Relaxed structures from a DFT study of these cases:
- an O vacancy near the interface of amorphous Al2O3 on amorphous In3GaZn2O8
- an O vacancy with added H near the interface of amorphous Al2O3 on amorphous In3GaZn2O8

They can include metastable forms and reference structures, such as a clean host or a free molecule. Learned potentials proposed many of the starting structures, and made any amorphous part.

A periodic cell (Al52Ga10HIn30O157Zn20, charge +3), relaxed in HSE06:
270
Lattice="11 0 0 0 11 0 0 0 26.1985" pbc="T T T"
O 7.499 9.462 0.229
O 0.28 10.132 0.182
In 8.25 3.5 0.315
In 2.546 3.74 0.649
O 5.554 7.108 0.582
Zn 3.542 0.351 0.707
Zn 6.835 0.201 0.807
Ga 5.698 5.232 1.042
O 9.123 5.189 1.026
In 3.485 7.473 1.066
In 9.344 9.221 1.08
O 5.947 3.189 1.181
In 10.871 6.291 1.243
O 1.326 7.821 1.154
O 3.823 5.221 1.402
Zn 0.005 2.392 1.499
O 9.156 2.263 1.69
O 3.26 9.695 1.678
O 3.347 2.014 1.815
Zn 1.319 9.778 1.931
O 9.314 7.552 2.364
O 5.836 0.079 2.477
O 0.829 0.732 2.522
O 1.278 3.481 2.483
O 8.764 10.566 2.6
Zn 8.351 5.724 2.707
In 5.263 2.09 2.809
O 6.41 5.654 2.832
O 3.963 7.303 3.109
Ga 2.215 1.748 3.311
Ga 10.284 0.15 3.439
Zn 4.161 5.249 3.387
O 0.456 6.466 3.446
Zn 8.819 2.716 3.502
In 4.283 9.614 3.468
O 0.098 9.441 3.577
O 7.088 2.021 3.93
O 9.351 4.507 3.989
Zn 2.224 7.128 4.005
Ga 10.121 7.73 4.047
O 3.579 0.589 4.186
In 0.564 4.446 4.231
In 7.235 10.738 4.176
O 4.642 3.524 4.253
O 6.027 9.016 4.384
O 9.95 1.467 4.626
In 6.37 6.964 4.606
O 2.588 5.335 4.742
O 1.694 2.504 4.925
O 2.796 8.786 4.919
O 8.487 7.167 4.991
Zn 1.058 9.555 5.269
In 6.344 2.955 5.628
O 6.769 5.042 5.815
O 10.849 8.065 5.82
O 8.677 10.198 5.753
In 3.132 3.745 5.863
O 6.273 0.648 5.952
Zn 4.284 0.671 5.976
In 8.898 5.034 6.008
O 0.025 4.834 6.207
O 5.143 6.986 6.338
In 9.189 1.059 6.546
Zn 1.232 1.531 6.564
In 3.74 8.336 6.702
O 4.61 2.601 6.843
O 8.17 2.966 6.77
O 1.35 10.567 6.828
Zn 0.38 6.542 6.935
In 8.944 8.402 6.87
Zn 5.734 5.521 7.448
O 4.276 10.222 7.368
O 2.067 3.095 7.595
O 9.316 6.414 7.583
O 10.717 1.748 7.659
O 1.986 7.648 7.786
In 6.473 10.716 7.784
O 7.287 8.837 8.088
Ga 1.049 9.355 8.163
O 8.245 0.678 8.479
O 4.091 5.155 8.566
O 10.349 8.911 8.664
In 3.77 2.922 8.77
In 7.923 2.817 8.862
O 6.863 4.721 8.983
In 0.372 3.047 9.073
O 5.479 0.934 9.215
Zn 8.725 5.648 9.235
Zn 2.545 6.406 9.297
In 3.858 10.596 9.459
O 9.546 3.934 9.651
O 1.848 9.884 9.718
O 2.846 1.39 9.922
O 4.923 8.868 9.902
In 7.022 8.401 10.077
O 1.834 3.831 10.315
Ga 10.472 8.026 10.323
In 5.251 5.117 10.416
O 0.813 6.772 10.432
In 8.965 0.14 10.464
O 10.556 1.469 10.504
O 8.81 7.17 10.463
Zn 1.169 0.478 10.648
O 4.633 3.193 10.719
O 7.798 2 10.832
Zn 5.899 1.679 10.996
O 3.436 6.206 11.075
H 2.261 9.27 11.087
O 6.265 6.732 11.201
O 7.377 10.077 11.249
Ga 2.868 2.671 11.508
O 10.253 9.505 11.507
In 4.468 7.856 11.678
In 9.297 3.022 11.831
In 1.507 5.333 11.87
O 2.893 9.245 11.859
Zn 8.056 6.378 12.164
O 1.952 1.211 12.325
O 10.86 4.131 12.434
O 7.907 4.534 12.545
O 5.309 1.163 12.752
O 2.851 3.975 12.812
Zn 6.133 10.428 12.782
O 9.936 1.472 13.315
O 5.318 8.704 13.277
Ga 9.901 9.032 13.282
O 8.491 7.812 13.398
Ga 0.743 1.501 13.649
In 2.248 9.684 13.669
O 0.599 8.367 13.797
O 1.017 5.703 14.085
Ga 5.875 2.065 14.232
O 5.634 3.905 14.197
Al 7.493 4.249 14.244
Al 10.963 4.306 14.167
Zn 3.761 4.332 14.394
O 7.664 2.47 14.529
In 6.924 8.428 14.627
O 1.25 0.068 14.709
O 6.657 10.526 14.712
O 0.888 2.938 14.763
O 9.507 9.989 14.828
O 9.395 4.624 14.896
Al 0.684 7.11 15.028
In 9.06 1.077 15.234
O 7.21 5.772 15.3
O 2.974 9.26 15.569
O 3.979 5.86 15.795
O 10.119 7.267 15.844
O 5.243 1.548 15.944
Al 8.9 5.974 15.945
O 5.52 7.69 16.057
Al 3.6 7.66 16.172
Al 6.204 0.069 16.318
O 3.02 3.559 16.255
O 1.89 6.929 16.27
Al 9.711 8.993 16.294
Al 5.713 5.849 16.372
Al 1.8 10.518 16.354
Al 1.139 2.651 16.532
O 8.018 8.486 16.592
O 10.319 2.11 16.698
Al 2.311 5.193 16.701
O 7.851 0.407 16.885
O 2.014 1.171 16.918
Al 4.518 2.853 16.965
O 0.261 9.688 16.966
O 0.633 4.343 17.052
O 5.69 4.202 17.191
O 5.458 9.858 17.38
Al 9.683 3.553 17.497
O 8.819 5.126 17.477
Al 6.528 8.284 17.535
O 7.962 2.888 17.927
O 6.593 6.405 17.974
O 3.799 7.803 17.972
Al 7.205 4.483 18.137
O 2.572 10.237 18.141
Al 7.876 1.232 18.433
Al 4.097 9.467 18.435
O 4.167 2.048 18.465
O 2.516 5.338 18.453
Al 2.49 1.159 18.734
Al 0.776 9.622 18.705
O 1.38 2.61 18.827
Al 2.646 6.973 19.033
Al 1.075 4.404 19.112
O 6.42 0.587 19.213
O 1.282 8.02 19.217
O 10.145 3.515 19.253
O 6.779 8.556 19.276
O 10.108 9.108 19.311
O 9.307 0.902 19.421
O 10.986 5.768 19.491
O 0.796 0.234 19.552
Al 10.857 1.872 19.578
Al 7.175 6.816 19.721
O 7.464 4.779 19.892
Al 5.023 1.546 19.972
Al 10.618 7.457 19.964
Al 9.395 5.065 20.063
O 8.881 6.831 20.087
O 4.501 9.387 20.185
Al 9.427 10.363 20.297
O 3.331 0.857 20.384
Al 6.341 10.002 20.356
O 3.404 6.795 20.592
O 5.858 2.861 20.944
O 1.798 4.348 20.919
O 5.888 6.41 20.889
O 7.933 10.225 21.119
O 0.409 1.924 21.297
Al 6.067 4.662 21.329
Al 4.795 7.775 21.338
O 5.52 0.388 21.436
Al 0.913 0.209 21.482
Al 3.744 10.479 21.527
O 2.028 9.844 21.563
Al 2.916 5.51 21.68
O 0.13 7.427 21.666
O 10.381 10.409 21.744
O 9.76 4.677 21.759
O 6.138 8.798 21.977
Al 1.347 3.118 22.106
O 4.324 4.571 22.22
Al 6.401 1.732 22.271
Al 1.671 8.175 22.415
Al 0.136 5.777 22.606
O 3.596 8.337 22.588
O 8.089 2.181 22.701
Al 7.533 9.526 22.685
O 7.13 4.8 22.823
O 1.908 6.35 22.842
Al 8.689 3.906 22.936
O 2.741 2.395 22.969
O 3.922 10.914 23.329
O 0.952 0.435 23.429
O 0.697 4.09 23.366
Al 10.418 9.99 23.432
Al 4.093 3.389 23.519
O 8.964 8.866 23.483
O 7.005 0 23.644
O 5.535 2.371 23.693
Al 2.588 0.873 23.878
O 0.713 8.828 23.883
O 10.099 5.968 24.012
O 4.999 6.46 24.018
Al 8.314 1.244 24.233
Al 6.514 5.727 24.229
Al 4.099 7.897 24.203
Al 5.35 10.77 24.366
O 9.75 0.286 24.546
Al 9.259 7.383 24.468
O 9.256 3.503 24.579
O 7.551 7.065 24.828
O 5.338 9.07 24.826
Al 10.957 4.02 24.946
Al 0.437 0.672 25.306
O 3.949 3.385 25.292
O 2.78 8.045 25.342
O 2.251 0.679 25.545
Al 5.632 2.598 25.609
O 6.503 4.557 25.561
Al 1.003 8.499 25.636
O 7.399 1.762 25.657
O 5.145 0.75 25.831
O 0.334 2.394 25.77
Al 6.519 8.165 25.797
O 10.216 7.836 25.887
O 0.901 4.921 26.178

A periodic cell (Al52Ga10HIn30O157Zn20, charge +2, net moment 1 μB), relaxed in HSE06:
270
Lattice="11 0 0 0 11 0 0 0 26.1985" pbc="T T T"
O 0.313 10.062 0.21
O 7.533 9.476 0.251
In 8.248 3.526 0.38
In 2.591 3.783 0.636
O 5.538 7.189 0.592
Zn 6.891 0.234 0.761
Zn 3.585 0.362 0.756
O 9.259 5.167 1.009
Ga 5.752 5.314 1.021
O 6.003 3.225 1.124
In 3.479 7.479 1.078
O 1.326 7.724 1.139
In 9.383 9.098 1.059
O 3.883 5.24 1.41
In 0.107 6.031 1.395
Zn 0.077 2.474 1.578
O 9.213 2.262 1.685
O 3.284 9.684 1.724
O 3.322 2.066 1.904
Zn 1.35 9.703 1.934
O 1.076 4.009 2.273
O 5.856 0.152 2.422
O 9.479 7.507 2.405
O 0.891 0.834 2.515
O 8.886 10.497 2.583
In 5.372 2.161 2.749
O 6.552 5.683 2.734
Zn 8.492 5.737 2.695
O 3.956 7.289 3.137
Ga 10.378 0.134 3.421
Ga 2.353 1.57 3.442
Zn 4.145 5.195 3.401
Zn 8.917 2.749 3.503
In 4.3 9.472 3.536
O 0.593 6.537 3.619
O 0.283 9.482 3.643
O 7.198 2.014 3.887
O 9.48 4.524 4.009
Ga 10.234 7.773 4.104
In 7.296 10.732 4.082
O 4.733 3.521 4.19
Zn 2.342 7.13 4.247
O 6.169 8.966 4.174
O 3.469 0.332 4.265
In 0.683 4.472 4.308
In 6.471 6.939 4.518
O 10.065 1.482 4.578
O 2.702 5.305 4.84
O 1.801 2.598 4.878
O 8.571 7.179 5.007
O 2.975 8.704 5.217
Zn 1.228 9.529 5.388
In 6.355 2.906 5.567
O 6.904 5.004 5.632
O 8.721 10.214 5.696
O 6.316 0.562 5.846
O 10.852 8.166 5.904
Zn 4.31 0.551 5.967
In 8.992 5.027 6.027
In 3.181 3.872 6.161
O 0.12 4.896 6.287
O 5.326 7.013 6.281
In 9.227 1.102 6.446
Zn 1.247 1.6 6.523
O 4.569 2.392 6.613
O 8.137 2.956 6.752
In 8.886 8.424 6.827
O 1.317 10.671 6.909
Zn 0.403 6.622 7.03
In 3.923 8.228 7.049
Zn 5.929 5.471 7.253
O 10.675 2.014 7.489
O 4.45 10.278 7.504
O 9.355 6.467 7.641
O 2.178 2.864 7.75
In 6.568 10.82 7.755
O 1.827 7.792 7.864
O 4.243 4.723 8.02
O 7.273 8.884 8.117
Ga 1.01 9.503 8.259
O 8.417 0.61 8.378
In 4.05 2.536 8.677
In 7.812 2.752 8.848
O 5.982 1.606 8.926
O 6.867 4.812 8.909
O 10.268 9.227 8.857
In 0.414 3.004 9.092
Zn 8.689 5.592 9.232
O 4.451 8.05 9.159
In 4.063 10.156 9.599
O 9.478 3.836 9.712
Zn 2.31 7.547 9.788
O 3.348 1.036 9.944
In 4.923 5.205 9.941
In 6.542 8.184 9.913
O 1.979 9.645 9.88
In 9.366 0.103 10.136
O 10.979 1.305 10.344
O 1.811 3.784 10.406
O 8.514 7.204 10.405
Ga 10.149 8.098 10.364
O 0.545 6.974 10.64
O 5.895 10.062 10.647
Zn 1.644 0.481 10.714
O 4.638 3.283 10.678
Zn 5.979 1.631 10.928
O 8.004 1.67 10.869
O 3.217 6.283 10.928
O 6.049 6.503 11.171
O 9.824 9.551 11.536
Ga 3.03 2.947 11.607
In 1.336 5.348 11.762
In 9.23 2.973 11.887
Zn 7.931 6.354 12.128
O 2.173 1.474 12.339
In 4.444 7.021 12.385
O 10.808 4.103 12.454
O 7.914 4.521 12.6
O 5.303 1.25 12.686
Zn 5.59 10.385 12.72
O 2.994 4.358 12.82
O 5.518 8.542 13.087
O 10.044 1.478 13.304
Ga 9.816 9.037 13.325
O 8.445 7.764 13.396
Ga 0.862 1.504 13.607
In 2.33 9.467 13.592
O 0.493 8.389 13.808
H 2.494 6.525 13.967
O 3.17 7.237 13.988
O 0.912 5.752 14.057
Ga 5.899 2.003 14.232
O 5.631 3.854 14.249
Al 10.957 4.288 14.187
Al 7.473 4.213 14.284
O 7.694 2.426 14.464
Zn 3.765 4.266 14.523
O 1.3 0.001 14.567
In 6.945 8.518 14.635
O 6.431 10.547 14.645
O 0.967 2.954 14.735
O 9.386 9.991 14.847
O 9.408 4.563 14.99
Al 0.594 7.134 15.061
In 9.123 1.101 15.21
O 7.2 5.698 15.354
O 2.957 9.288 15.616
O 10.041 7.286 15.881
O 5.24 1.558 15.952
O 3.962 5.763 15.976
Al 8.875 5.949 15.982
Al 3.546 7.607 16.011
O 5.503 7.654 15.979
Al 6.164 0.061 16.307
O 3.003 3.511 16.297
O 1.823 6.88 16.274
Al 9.653 9.021 16.335
Al 1.788 10.511 16.259
Al 5.698 5.831 16.43
Al 1.177 2.641 16.518
O 7.955 8.53 16.601
O 10.354 2.101 16.653
Al 2.303 5.179 16.749
O 7.834 0.405 16.816
O 2.01 1.138 16.871
O 0.236 9.708 16.92
Al 4.525 2.836 16.997
O 0.619 4.328 17.022
O 5.7 4.165 17.242
Al 9.738 3.572 17.436
O 5.432 9.842 17.362
O 8.837 5.141 17.537
Al 6.458 8.269 17.515
O 8.01 2.878 17.86
O 3.779 7.776 17.899
O 6.575 6.41 17.966
Al 7.223 4.441 18.142
O 2.55 10.244 18.154
Al 7.881 1.224 18.377
Al 4.054 9.431 18.384
O 4.157 2.015 18.474
O 2.498 5.312 18.487
Al 2.486 1.127 18.719
Al 0.782 9.629 18.661
O 1.387 2.591 18.785
Al 2.643 6.973 18.998
Al 1.063 4.383 19.135
O 6.421 0.604 19.165
O 10.174 3.509 19.204
O 1.274 8.022 19.177
O 6.75 8.552 19.252
O 10.1 9.116 19.259
O 9.308 0.899 19.372
O 10.99 5.775 19.448
O 0.777 0.225 19.537
Al 10.859 1.863 19.552
Al 7.16 6.823 19.704
O 7.458 4.769 19.88
Al 10.612 7.462 19.918
Al 5.027 1.551 19.989
Al 9.388 5.069 19.973
O 8.873 6.836 20.026
O 4.481 9.387 20.148
Al 6.33 10.01 20.313
Al 9.438 10.369 20.269
O 3.3 0.876 20.403
O 3.386 6.805 20.574
O 1.796 4.333 20.915
O 5.881 6.411 20.878
O 5.87 2.857 20.965
O 7.93 10.235 21.066
O 0.422 1.917 21.271
Al 6.085 4.658 21.335
Al 4.788 7.786 21.317
O 5.525 0.393 21.393
Al 0.926 0.204 21.462
O 2.027 9.831 21.542
Al 3.742 10.486 21.501
O 9.798 4.66 21.638
O 0.102 7.446 21.626
Al 2.901 5.518 21.668
O 10.378 10.427 21.729
O 6.129 8.822 21.956
Al 1.333 3.113 22.102
O 4.317 4.591 22.218
Al 6.478 1.705 22.3
Al 1.651 8.174 22.392
Al 0.068 5.777 22.529
O 3.582 8.319 22.58
O 8.133 2.316 22.687
Al 7.516 9.601 22.658
O 7.14 4.873 22.827
O 1.841 6.333 22.812
O 2.718 2.43 23.018
Al 8.779 4.12 22.982
O 0.601 4.074 23.33
O 3.932 10.937 23.295
O 0.973 0.428 23.424
Al 10.41 10.019 23.426
Al 4.106 3.404 23.514
O 8.938 8.923 23.466
O 6.993 0.108 23.556
O 5.547 2.391 23.683
O 9.77 5.899 23.768
Al 2.6 0.871 23.881
O 0.696 8.821 23.859
O 4.969 6.481 24.05
Al 6.507 5.793 24.221
Al 4.099 7.942 24.205
Al 8.514 1.524 24.25
Al 5.372 10.835 24.328
Al 9.207 7.399 24.407
O 9.794 0.333 24.563
O 9.313 3.37 24.596
O 7.51 7.143 24.824
O 5.343 9.132 24.804
Al 0.045 3.85 24.959
O 3.992 3.405 25.295
O 2.776 8.062 25.341
Al 0.488 0.603 25.359
O 2.303 0.608 25.552
O 7.43 1.804 25.639
Al 5.667 2.602 25.578
O 6.575 4.647 25.568
Al 0.977 8.414 25.614
O 5.159 0.781 25.822
O 0.429 2.329 25.832
O 10.224 7.771 25.793
Al 6.505 8.235 25.8
O 1.007 4.935 25.969

A periodic cell (Al52Ga10HIn30O157Zn20, charge +2, net moment 1 μB), relaxed in HSE06:
270
Lattice="11 0 0 0 11 0 0 0 26.1985" pbc="T T T"
O 0.315 10.057 0.222
O 7.535 9.468 0.26
In 8.257 3.512 0.38
In 2.6 3.775 0.638
O 5.546 7.186 0.604
Zn 6.878 0.22 0.761
Zn 3.581 0.357 0.759
O 9.277 5.148 1.017
Ga 5.76 5.308 1.02
O 6.007 3.214 1.122
In 3.486 7.472 1.082
O 1.33 7.715 1.147
In 9.383 9.087 1.071
O 3.891 5.23 1.418
In 0.117 6.022 1.399
Zn 0.081 2.478 1.581
O 9.218 2.255 1.702
O 3.282 9.679 1.731
O 3.317 2.058 1.919
Zn 1.349 9.694 1.941
O 1.083 4.009 2.285
O 5.847 0.148 2.427
O 9.479 7.497 2.419
O 0.888 0.843 2.534
O 8.886 10.481 2.612
In 5.377 2.158 2.747
O 6.568 5.67 2.728
Zn 8.508 5.716 2.696
O 3.961 7.279 3.143
Ga 10.381 0.138 3.425
Zn 4.141 5.172 3.409
Ga 2.352 1.573 3.467
Zn 8.918 2.736 3.521
In 4.3 9.468 3.542
O 0.588 6.534 3.643
O 0.28 9.479 3.652
O 7.2 2.002 3.899
O 9.486 4.51 4.025
Ga 10.228 7.771 4.124
In 7.291 10.737 4.097
O 4.73 3.497 4.194
Zn 2.345 7.116 4.246
O 6.176 8.966 4.158
O 3.436 0.308 4.288
In 0.682 4.466 4.319
In 6.486 6.939 4.49
O 10.05 1.456 4.613
O 2.699 5.291 4.845
O 1.793 2.59 4.919
O 8.574 7.179 5.029
O 2.975 8.681 5.227
Zn 1.242 9.531 5.377
In 6.338 2.889 5.576
O 6.907 4.983 5.604
O 6.272 0.567 5.846
O 8.64 10.219 5.79
O 10.842 8.181 5.933
Zn 4.279 0.542 5.988
In 8.982 5.011 6.04
In 3.149 3.886 6.213
O 0.118 4.871 6.31
O 5.374 7.036 6.263
In 9.23 1.108 6.49
Zn 1.251 1.603 6.577
O 4.539 2.39 6.635
O 8.121 2.945 6.779
In 8.863 8.408 6.872
O 1.32 10.665 6.909
Zn 0.387 6.61 7.029
In 3.931 8.187 7.047
Zn 5.943 5.475 7.218
O 4.451 10.242 7.501
O 10.684 1.974 7.573
O 9.345 6.446 7.66
In 6.59 10.777 7.725
O 2.169 2.863 7.837
O 4.21 4.781 7.944
O 1.82 7.761 7.872
O 7.277 8.876 8.215
Ga 0.98 9.46 8.218
O 8.404 0.625 8.414
In 4.074 2.518 8.7
O 10.244 9.224 8.846
O 5.968 1.554 8.947
In 7.745 2.752 8.882
O 6.829 4.807 8.876
In 0.374 3.061 9.139
O 4.488 7.994 9.148
Zn 8.626 5.588 9.244
In 4.041 10.084 9.573
O 9.417 3.82 9.746
In 4.829 5.345 9.85
Zn 2.215 7.539 9.817
O 1.953 9.636 9.842
O 3.393 0.988 9.984
In 6.507 8.192 10.035
In 9.384 0.121 10.15
O 0.008 1.335 10.436
O 8.453 7.196 10.424
Ga 10.072 8.107 10.361
O 1.716 3.918 10.47
Zn 1.659 0.502 10.564
O 4.602 3.391 10.59
O 0.454 6.982 10.654
O 5.84 10.116 10.681
Zn 5.988 1.285 10.924
O 7.983 1.611 10.919
O 3.154 6.346 10.945
O 5.987 6.437 11.199
O 9.785 9.558 11.531
Ga 3.058 3.256 11.552
In 9.179 2.95 11.926
In 1.246 5.472 11.901
Zn 7.87 6.348 12.156
O 2.334 1.662 12.399
O 10.834 3.958 12.479
O 7.936 4.521 12.649
In 4.399 6.812 12.553
H 3.151 1.215 12.707
O 5.132 1.166 12.707
O 3.097 4.562 12.842
Zn 5.45 10.257 12.821
O 5.693 8.391 12.952
O 10.063 1.421 13.326
Ga 9.849 9.02 13.32
O 8.516 7.715 13.411
In 2.455 9.353 13.618
Ga 0.848 1.489 13.664
O 0.537 8.408 13.77
O 0.747 5.713 13.995
O 3.197 7.405 14.042
Ga 5.866 1.962 14.202
O 5.628 3.813 14.24
Al 10.902 4.216 14.211
Al 7.465 4.17 14.314
O 7.676 2.355 14.384
O 1.448 0.001 14.5
Zn 3.783 4.316 14.571
In 6.982 8.467 14.614
O 6.382 10.49 14.64
O 0.999 2.942 14.754
O 9.41 9.973 14.845
Al 0.685 7.113 14.98
O 9.377 4.452 15.072
In 9.11 1.073 15.228
O 7.215 5.675 15.361
O 3.007 9.325 15.694
O 10.107 7.254 15.833
O 5.229 1.543 15.939
Al 3.553 7.598 15.923
O 3.993 5.759 15.971
Al 8.904 5.946 15.98
O 5.546 7.651 15.979
Al 1.818 10.511 16.248
Al 6.142 0.04 16.297
O 3.013 3.514 16.309
O 1.836 6.852 16.257
Al 9.707 8.97 16.309
Al 5.716 5.843 16.448
O 10.365 2.083 16.65
Al 1.196 2.637 16.559
O 8.005 8.486 16.594
O 7.808 0.403 16.8
Al 2.312 5.184 16.752
O 2.03 1.129 16.862
O 0.265 9.711 16.901
Al 4.539 2.832 16.996
O 0.619 4.327 17.011
O 5.715 4.16 17.241
Al 9.748 3.584 17.399
O 5.458 9.83 17.376
Al 6.494 8.266 17.508
O 8.855 5.161 17.554
O 8.021 2.882 17.828
O 3.792 7.75 17.879
O 6.59 6.403 17.978
Al 7.24 4.447 18.14
O 2.564 10.251 18.186
Al 7.881 1.23 18.361
Al 4.058 9.402 18.358
O 4.166 2.009 18.471
O 2.502 5.301 18.488
Al 0.799 9.625 18.65
Al 2.5 1.113 18.719
O 1.392 2.584 18.752
Al 2.657 6.967 18.981
Al 1.067 4.378 19.134
O 6.43 0.613 19.164
O 10.183 3.506 19.184
O 1.284 8.015 19.167
O 6.776 8.551 19.249
O 10.114 9.112 19.248
O 9.308 0.895 19.354
O 0.775 0.224 19.529
Al 10.858 1.859 19.533
O 0.003 5.77 19.456
Al 7.174 6.825 19.709
O 7.469 4.758 19.882
Al 10.624 7.46 19.914
Al 5.033 1.551 19.988
Al 9.397 5.064 19.963
O 8.886 6.832 20.032
O 4.492 9.381 20.137
Al 6.337 10.009 20.301
Al 9.444 10.366 20.255
O 3.302 0.886 20.411
O 3.394 6.799 20.565
O 1.807 4.318 20.908
O 5.892 6.41 20.879
O 5.873 2.855 20.967
O 7.937 10.235 21.059
O 0.43 1.916 21.254
Al 6.095 4.656 21.333
Al 4.792 7.787 21.305
Al 0.932 0.201 21.447
O 5.53 0.389 21.389
O 2.037 9.828 21.54
Al 3.75 10.486 21.489
O 9.803 4.653 21.634
O 0.109 7.448 21.625
Al 2.907 5.511 21.657
O 10.384 10.425 21.718
O 6.134 8.819 21.954
Al 1.338 3.105 22.098
O 4.324 4.59 22.22
Al 6.48 1.702 22.297
Al 1.658 8.168 22.388
Al 0.07 5.774 22.522
O 3.588 8.3 22.58
Al 7.524 9.596 22.649
O 8.137 2.308 22.687
O 7.147 4.867 22.829
O 1.844 6.322 22.803
O 2.723 2.425 23.021
Al 8.785 4.109 22.978
O 0.603 4.065 23.328
O 3.936 10.928 23.289
O 0.974 0.425 23.419
Al 10.42 10.017 23.416
Al 4.111 3.401 23.514
O 8.946 8.92 23.461
O 6.999 0.101 23.556
O 5.552 2.385 23.683
O 9.78 5.899 23.767
Al 2.602 0.862 23.875
O 0.703 8.818 23.861
O 4.975 6.468 24.078
Al 8.511 1.506 24.247
Al 6.518 5.785 24.225
Al 4.102 7.929 24.207
Al 5.374 10.824 24.324
Al 9.215 7.398 24.404
O 9.799 0.324 24.562
O 9.316 3.364 24.597
O 7.519 7.14 24.825
O 5.346 9.123 24.806
Al 0.05 3.842 24.957
O 3.999 3.399 25.297
O 2.779 8.054 25.347
Al 0.489 0.596 25.359
O 2.305 0.599 25.548
O 7.434 1.792 25.642
Al 5.671 2.59 25.576
O 6.591 4.644 25.575
Al 0.98 8.41 25.617
O 5.159 0.769 25.821
O 0.428 2.321 25.837
O 10.227 7.767 25.799
Al 6.508 8.227 25.8
O 1.016 4.922 25.974
